Relaxed structures: Pm-3m NbO(110) on Imma Zn2SnO4(010) [spinel (110)]

2 cells of NbO(110) on 1 of Zn2SnO4(010), with [1-10] along [100]; the film is strained by +2.9% and +0.5% in the plane and −0.9% along its normal. The learned potential PET-MAD placed the film on the substrate, for up to three pairs of terminations. DFT then relaxed up to 6 Å on each side of the interface, with the rest of the substrate held and the rest of the film rigid, and the same atoms of each slab alone.

The interface (24 Nb, 88 O, 16 Sn and 32 Zn atoms), relaxed in r2SCAN+rVV10:
160
Lattice="5.9844 0 0 0 8.6596 0 0 0 50.4" pbc="T T F"
O 1.538 4.571 7.013
O 4.448 4.571 7.011
O 1.453 8.418 7.012
O 4.529 8.416 7.013
Zn 4.489 6.494 7.248
Zn 1.496 6.496 7.25
Zn 2.992 0.754 7.443
Zn 0.001 3.574 7.443
Sn 0 0.033 8.403
Sn 2.994 4.294 8.403
O 5.983 2.065 8.589
O 2.991 2.263 8.589
O 2.993 6.356 8.562
O 0.001 6.633 8.562
O 1.391 0.06 10.05
O 4.593 0.06 10.049
O 1.601 4.268 10.05
Zn 1.496 2.165 10.103
Zn 4.488 2.165 10.103
O 4.385 4.269 10.051
Zn 0 5.482 10.137
Zn 2.993 7.506 10.136
O 5.983 2.042 11.529
O 2.991 2.287 11.53
Sn 0 0 11.609
Sn 2.992 4.33 11.609
O 2.992 6.368 11.715
O 0 6.622 11.715
Zn 2.992 1.222 13.168
Zn 0 3.108 13.168
O 1.593 4.335 13.168
O 4.391 4.335 13.168
Zn 1.496 6.495 13.168
Zn 4.488 6.495 13.168
O 1.399 8.654 13.168
O 4.585 8.654 13.168
O 2.992 6.368 14.622
O 0 6.622 14.622
Sn 0 0 14.727
Sn 2.992 4.33 14.727
O 0 2.038 14.833
O 2.992 2.292 14.833
O 1.399 0.006 16.286
O 4.585 0.006 16.286
Zn 1.496 2.165 16.286
Zn 4.488 2.165 16.286
O 1.593 4.324 16.286
O 4.391 4.324 16.286
Zn 0 5.552 16.286
Zn 2.992 7.438 16.286
O 0 2.038 17.74
O 2.992 2.292 17.74
Sn 0 0 17.845
Sn 2.992 4.33 17.845
O 2.992 6.368 17.951
O 0 6.622 17.951
Zn 2.992 1.222 19.404
Zn 0 3.108 19.404
O 1.593 4.335 19.404
O 4.391 4.335 19.404
Zn 1.496 6.495 19.404
Zn 4.488 6.495 19.404
O 1.399 8.654 19.404
O 4.585 8.654 19.404
O 2.992 6.368 20.858
O 0 6.622 20.858
Sn 0 0 20.963
Sn 2.992 4.33 20.963
O 0 2.038 21.069
O 2.992 2.292 21.069
O 1.399 0.006 22.522
O 4.585 0.006 22.522
Zn 1.496 2.165 22.522
Zn 4.488 2.165 22.522
O 1.593 4.324 22.522
O 4.391 4.324 22.522
Zn 0 5.552 22.522
Zn 2.992 7.438 22.522
O 0 2.038 23.975
O 2.992 2.292 23.975
Sn 0 0 24.081
Sn 2.992 4.33 24.081
O 2.992 6.368 24.187
O 0 6.622 24.187
Zn 2.996 1.215 25.617
Zn 5.971 3.136 25.614
O 4.368 4.334 25.64
Zn 1.521 6.496 25.6
Zn 4.485 6.491 25.6
O 1.419 8.64 25.619
O 4.601 0.004 25.657
O 1.596 4.341 25.659
O 0.027 6.641 26.992
O 3.012 6.366 27.073
Sn 0.056 8.657 27.212
O 0.059 2.033 27.263
O 2.949 2.262 27.286
Sn 2.955 4.332 27.266
Zn 5.727 5.406 28.374
Zn 4.523 2.161 28.573
Zn 3.144 7.613 28.56
O 1.504 0.046 28.701
Zn 1.498 2.195 28.729
O 4.364 4.162 28.651
O 1.421 4.3 28.736
O 4.784 8.632 28.82
O 2.896 2.091 30.236
O 2.891 6.436 30.183
O 5.829 1.984 30.28
O 5.915 6.265 30.288
Sn 0.491 8.562 30.551
Sn 1.451 4.912 30.709
Nb 4.236 2.212 31.449
Nb 4.203 6.295 31.544
O 4.28 4.238 31.607
O 4.206 8.555 31.577
Nb 2.846 8.585 32.993
O 5.692 2.095 33.078
Nb 2.863 4.307 33.134
O 5.687 6.434 33.059
Nb 1.168 2.089 34.387
Nb 4.166 2.064 34.417
O 1.206 4.275 34.375
Nb 1.189 6.458 34.385
Nb 4.171 6.459 34.419
O 1.2 8.599 34.366
O 4.217 8.593 34.517
O 4.266 4.263 34.566
O 2.726 2.097 35.949
Nb 5.795 4.252 35.929
Nb 5.782 8.592 35.916
O 2.729 6.432 35.951
Nb 1.26 2.116 37.4
Nb 4.271 2.111 37.378
O 1.26 4.278 37.395
O 4.251 4.274 37.392
Nb 1.26 6.446 37.4
Nb 4.271 6.441 37.378
O 1.26 8.608 37.395
O 4.251 8.604 37.392
O 5.702 2.096 38.88
Nb 2.793 4.226 38.86
O 5.702 6.426 38.88
Nb 2.793 8.556 38.86
O 1.191 4.275 40.193
O 1.191 8.605 40.193
Nb 1.189 2.112 40.36
Nb 4.168 2.123 40.433
Nb 1.189 6.442 40.36
Nb 4.168 6.452 40.433
O 4.098 4.286 40.533
O 4.098 8.616 40.533
Nb 5.841 4.259 41.641
Nb 5.841 8.588 41.641
O 2.689 2.111 41.849
O 2.689 6.44 41.849
Nb 1.088 2.115 42.972
Nb 1.088 6.445 42.972
O 0.871 4.273 43.374
O 0.871 8.603 43.374

The strained slab of Pm-3m NbO(110) alone (24 Nb and 24 O atoms), relaxed in r2SCAN+rVV10:
48
Lattice="5.9844 0 0 0 8.6596 0 0 0 25.6" pbc="T T F"
O 3.766 4.229 6.841
O 3.766 8.559 6.841
Nb 3.956 2.067 7.207
Nb 3.96 6.396 7.206
O 5.546 2.063 8.329
O 5.549 6.393 8.328
Nb 2.721 4.227 8.556
Nb 2.721 8.554 8.556
Nb 1.103 2.072 9.748
O 1.022 4.239 9.719
O 1.021 8.569 9.72
Nb 4.078 2.069 9.843
Nb 1.101 6.402 9.752
Nb 4.08 6.399 9.842
O 4.146 4.234 9.944
O 4.146 8.564 9.944
O 2.639 2.054 11.339
O 2.639 6.384 11.339
Nb 5.698 4.213 11.353
Nb 5.697 8.543 11.353
Nb 1.172 2.078 12.805
Nb 4.183 2.074 12.783
O 1.173 4.241 12.8
O 4.163 4.236 12.797
Nb 1.172 6.408 12.805
Nb 4.183 6.404 12.783
O 1.173 8.57 12.8
O 4.163 8.566 12.797
O 5.614 2.058 14.284
Nb 2.706 4.188 14.265
O 5.614 6.388 14.284
Nb 2.706 8.518 14.265
O 1.104 4.237 15.598
O 1.104 8.567 15.598
Nb 1.101 2.074 15.765
Nb 4.08 2.085 15.838
Nb 1.101 6.404 15.765
Nb 4.08 6.415 15.838
O 4.01 4.248 15.938
O 4.01 8.578 15.938
Nb 5.753 4.221 17.045
Nb 5.753 8.551 17.045
O 2.602 2.073 17.254
O 2.602 6.402 17.254
Nb 1 2.078 18.377
Nb 1 6.407 18.377
O 0.783 4.236 18.779
O 0.783 8.565 18.779
